Relaxed point defects in CdBeZn2S4 (I-42m)

Each is one defect in a periodic cell, named by the atoms that it adds and removes. Nearby atoms may have rearranged, and its site needn't be the most stable one. Unless it was free, the lattice is the bulk crystal's, which may come from another functional.

P in place of one S atom (Be6Cd6PS23Zn12, charge +1), relaxed in r2SCAN+rVV10:
48
Lattice="2.7078 -8.1233 -5.2123 2.7078 8.1233 -5.2123 8.1233 -2.7078 5.2123" pbc="T T T"
Zn 5.431 -2.679 -7.858
S 4.189 -4.194 -6.633
S 6.591 -1.168 -6.51
S 4.261 1.189 -6.493
Be 5.343 -5.49 -5.572
Cd 8.33 -2.484 -5.395
Be 5.418 0.002 -5.194
Cd 2.729 2.719 -5.209
Be 10.894 0.02 -5.083
Cd 8.145 2.723 -5.144
Be 5.432 5.473 -5.115
S 4.235 -1.237 -3.961
S 12.036 -4.183 -3.923
S 6.62 1.165 -3.91
S 4.235 4.257 -3.906
S 9.688 -1.168 -3.819
P 4.575 -6.235 -3.716
S 6.156 -4.682 -3.735
Zn 2.707 -0.023 -2.7
Zn 5.44 2.722 -2.666
Zn 10.854 -2.728 -2.552
Zn 8.115 0.017 -2.562
Zn 5.468 -8.041 -2.548
Zn 8.107 -5.523 -2.538
Zn 2.768 -5.355 -2.521
Zn 5.315 -2.722 -2.548
Zn 10.844 2.733 -2.535
S 3.929 1.485 -1.425
S 9.268 -3.918 -1.331
S 6.922 -1.57 -1.336
S 9.301 1.544 -1.255
S 6.934 3.885 -1.281
S 9.348 -9.254 -1.237
S 1.578 -1.468 -1.246
S 6.985 -6.974 -1.139
S 3.877 -3.839 -1.145
Cd 10.798 -5.448 -0.019
Be 8.106 -2.731 -0.018
Cd 5.393 -0.032 -0.033
Be 8.124 2.719 0.029
S 9.297 -1.529 1.246
S 6.966 -3.875 1.347
S 6.89 1.531 1.259
S 9.341 -6.905 1.397
S 3.917 -1.486 1.387
Zn 8.097 -0.002 2.524
Zn 5.457 -2.687 2.639
Cd 8.124 -2.706 5.142

P in place of one S atom (Be6Cd6PS23Zn12, charge +3), relaxed in r2SCAN+rVV10:
48
Lattice="2.7078 -8.1233 -5.2123 2.7078 8.1233 -5.2123 8.1233 -2.7078 5.2123" pbc="T T T"
Cd 5.404 -0.024 -10.289
Zn 5.294 -2.796 -7.977
P 6.114 0.704 -7.899
Zn 8.592 -0.21 -7.463
Zn 5.245 3.19 -7.497
S 6.505 -1.101 -6.705
S 4.309 1.109 -6.721
S 4.186 -4.246 -6.557
Be 5.706 -5.125 -5.59
Be 5.399 0.006 -5.15
Cd 8.281 -2.886 -5.067
S 11.893 -4.324 -3.999
S 4.194 -1.153 -3.964
S 9.653 -1.156 -3.982
S 6.609 1.189 -4.001
S 4.248 4.244 -3.97
S 6.52 -4.267 -3.939
Zn 8.178 -5.445 -2.695
Zn 10.721 -2.797 -2.737
Zn 5.422 -2.609 -2.667
Zn 8.114 0.001 -2.672
Zn 5.429 2.689 -2.693
Zn 2.671 0.032 -2.639
S 9.271 -3.892 -1.359
S 6.956 -1.502 -1.37
S 3.918 1.517 -1.358
S 9.292 1.558 -1.424
S 6.927 3.874 -1.385
S 9.395 -9.321 -1.241
S 7.087 -6.84 -1.185
S 4.005 -3.725 -1.187
S 1.529 -1.426 -1.248
Cd 10.825 -5.364 -0.073
Be 8.11 -2.692 -0.082
Cd 5.433 -0.02 -0.058
Be 8.063 2.637 -0.098
Be 8.238 -8.129 0.026
Cd 5.456 -5.372 0.049
Be 2.698 -2.601 0.03
Cd 10.678 0.175 0.068
S 9.341 -1.537 1.193
S 6.933 1.461 1.236
S 9.353 -6.871 1.31
S 6.977 -3.826 1.275
S 3.939 -1.489 1.323
Zn 8.112 -0.076 2.533
Zn 8.142 -5.293 2.615
Zn 5.5 -2.7 2.636

P in place of one S atom (Be6Cd6PS23Zn12, atomic moments summing to 0.6 μB), relaxed in r2SCAN+rVV10:
48
Lattice="2.7078 -8.1233 -5.2123 2.7078 8.1233 -5.2123 8.1233 -2.7078 5.2123" pbc="T T T"
Cd 5.41 -0.022 -10.388
Zn 5.437 -2.685 -7.839
S 4.245 -4.202 -6.561
S 6.61 -1.193 -6.502
S 4.226 1.188 -6.502
Be 5.449 -5.393 -5.31
Cd 2.717 -2.724 -5.217
Cd 8.133 -2.707 -5.207
Be 5.417 -0.004 -5.229
Cd 2.712 2.714 -5.206
P 4.314 -6.515 -3.918
S 6.592 -4.245 -3.92
S 11.997 -4.23 -3.911
S 4.236 -1.186 -3.93
S 9.654 -1.182 -3.914
S 6.622 1.181 -3.945
S 4.246 4.245 -3.936
Zn 5.386 -8.144 -2.668
Zn 2.694 -5.436 -2.669
Zn 5.454 2.722 -2.652
Zn 8.119 -5.428 -2.61
Zn 5.407 -2.709 -2.608
Zn 10.824 -2.701 -2.584
Zn 2.726 0.018 -2.628
Zn 8.126 0.005 -2.61
S 3.936 1.544 -1.353
S 9.345 -9.287 -1.261
S 6.932 -6.964 -1.32
S 3.881 -3.901 -1.316
S 9.299 -3.903 -1.295
S 1.55 -1.491 -1.279
S 6.94 -1.525 -1.305
S 9.308 1.533 -1.293
S 6.949 3.897 -1.297
Be 8.119 -8.11 0.008
Cd 5.435 -5.411 -0.022
Be 2.733 -2.71 -0.005
Be 8.121 -2.711 -0.008
Cd 5.4 -0.001 -0.01
Be 8.118 2.702 -0.008
S 9.278 -6.907 1.296
S 6.941 -3.884 1.298
S 3.926 -1.553 1.299
S 9.303 -1.523 1.287
S 6.933 1.521 1.28
Zn 8.124 -5.392 2.624
Zn 5.441 -2.699 2.634
Zn 8.131 0.014 2.592

P in place of one S atom (Be6Cd6PS23Zn12, charge +2, atomic moments summing to 0.6 μB), relaxed in r2SCAN+rVV10:
48
Lattice="2.7078 -8.1233 -5.2123 2.7078 8.1233 -5.2123 8.1233 -2.7078 5.2123" pbc="T T T"
P 6.001 1.236 -8.16
Zn 5.418 -2.818 -7.867
Zn 8.031 -0.158 -7.559
S 4.448 0.951 -6.702
S 4.18 -4.292 -6.515
S 6.61 -1.482 -6.35
Be 5.719 -5.143 -5.546
Cd 2.817 2.733 -5.356
Be 5.495 -0.17 -5.172
Cd 8.252 -2.884 -5.057
Cd 13.455 -2.74 -5.149
S 6.646 1.146 -4.007
S 4.277 4.199 -3.973
S 11.994 -4.37 -3.933
S 6.505 -4.342 -3.862
S 4.195 -1.174 -3.918
S 9.72 -1.201 -3.905
Zn 2.809 -4.706 -2.728
Zn 10.779 -2.856 -2.688
Zn 8.171 0.02 -2.656
Zn 5.498 2.667 -2.691
Zn 8.121 -5.527 -2.63
Zn 5.476 -2.61 -2.632
Zn 2.68 0.052 -2.635
Zn 8.09 5.486 -2.568
S 9.241 -3.91 -1.357
S 9.358 1.526 -1.358
S 9.359 -9.264 -1.271
S 6.88 -6.957 -1.284
S 6.978 -1.462 -1.339
S 1.507 -1.398 -1.251
S 3.949 1.523 -1.347
S 6.977 3.844 -1.333
S 3.986 -3.648 -1.174
Cd 10.838 -5.345 -0.091
Be 8.122 -2.671 -0.058
Be 8.13 2.617 -0.056
Be 8.136 -8.116 -0.001
Cd 5.438 -5.354 0.016
Cd 5.409 -0.035 0.004
Be 2.681 -2.573 0.06
S 9.405 -1.497 1.15
S 9.206 -6.74 1.251
S 6.904 -3.756 1.282
S 6.94 1.475 1.264
S 3.823 -1.408 1.376
Zn 8.149 -0.07 2.501
Zn 8.061 -5.227 2.631

P in place of one S atom (Be12Cd12PS47Zn24, charge -1), relaxed in r2SCAN+rVV10:
96
Lattice="-8.1233 -8.1233 -5.2123 8.1233 -8.1233 -5.2123 5.4155 -5.4155 10.4246" pbc="T T T"
Cd 0.066 -16.182 -10.338
P 1.564 -14.686 -9.135
Zn 0.056 -13.58 -7.862
S -4.23 -12.013 -6.504
S 1.163 -11.979 -6.488
Cd 2.698 -13.547 -5.266
Cd 2.715 -18.95 -5.193
Cd -2.693 -13.524 -5.213
Be -5.407 -10.819 -5.209
Be 0.005 -10.806 -5.197
Be 5.417 -10.832 -5.202
Cd -2.75 -8.112 -5.192
Cd 2.722 -8.124 -5.205
S 4.255 -17.426 -3.902
S 1.192 -15.063 -3.913
S -1.165 -12.004 -3.9
S 4.226 -12.027 -3.92
S -4.227 -9.666 -3.89
S 1.187 -9.63 -3.895
S 6.597 -9.65 -3.927
S -1.183 -6.595 -3.911
S 4.242 -6.595 -3.91
Zn 2.717 -16.246 -2.609
Zn 0.015 -13.541 -2.606
Zn 5.415 -13.542 -2.601
Zn -2.702 -10.831 -2.603
Zn 2.718 -10.831 -2.611
Zn 8.125 -10.803 -2.609
Zn -5.463 -8.069 -2.637
Zn 0 -8.112 -2.594
Zn 5.448 -8.123 -2.604
Zn -2.72 -5.419 -2.59
Zn 2.718 -5.409 -2.614
S 1.521 -17.763 -1.294
S -1.517 -14.715 -1.293
S 3.903 -14.732 -1.284
S -3.882 -12.353 -1.283
S 1.539 -12.354 -1.292
S 6.948 -12.355 -1.304
S -1.511 -9.306 -1.283
S 3.897 -9.298 -1.3
S 9.308 -9.32 -1.268
S -3.86 -6.959 -1.276
S 1.534 -6.925 -1.293
S 6.937 -6.939 -1.273
S -1.523 -3.88 -1.297
Be 2.716 -18.946 0.001
Cd 5.423 -16.289 0.018
Cd 0.009 -16.237 0.014
Be -2.695 -13.53 0.01
Be 2.721 -13.54 0.002
Be 8.121 -13.539 0.002
Cd 0.014 -10.833 0.013
Cd 5.431 -10.821 -0.012
Be -2.687 -8.115 0.016
Be 2.721 -8.111 -0.004
Be 8.125 -8.126 0.004
Cd 0.007 -5.391 -0.001
S 3.869 -17.764 1.319
S 1.529 -14.703 1.306
S 6.943 -14.727 1.297
S -1.515 -12.352 1.306
S 3.913 -12.354 1.287
S 9.305 -12.37 1.305
S 1.546 -9.294 1.287
S 6.945 -9.308 1.31
S -1.504 -6.925 1.302
S 3.897 -6.929 1.301
S 1.533 -3.88 1.304
Zn 8.123 -16.262 2.62
Zn 2.709 -16.24 2.611
Zn 5.42 -13.55 2.608
Zn -0.006 -13.539 2.637
Zn 10.846 -13.536 2.619
Zn -2.704 -10.842 2.637
Zn 2.724 -10.829 2.593
Zn 8.131 -10.839 2.612
Zn 0.016 -8.111 2.597
Zn 5.423 -8.117 2.603
Zn 2.714 -5.404 2.608
S 9.655 -15.064 3.92
S 4.222 -15.045 3.934
S 1.207 -11.992 3.886
S 6.604 -12.022 3.919
S 12.001 -12.014 3.915
S -1.159 -9.625 3.887
S 4.246 -9.644 3.91
S 1.193 -6.586 3.916
Be 0.014 -10.817 5.205
Be 5.416 -10.837 5.21
Cd 2.731 -8.105 5.219
S 6.598 -9.653 6.502
S 1.213 -9.621 6.511
S 4.255 -6.588 6.518
Zn 5.431 -8.12 7.829
S 6.94 -6.953 9.127
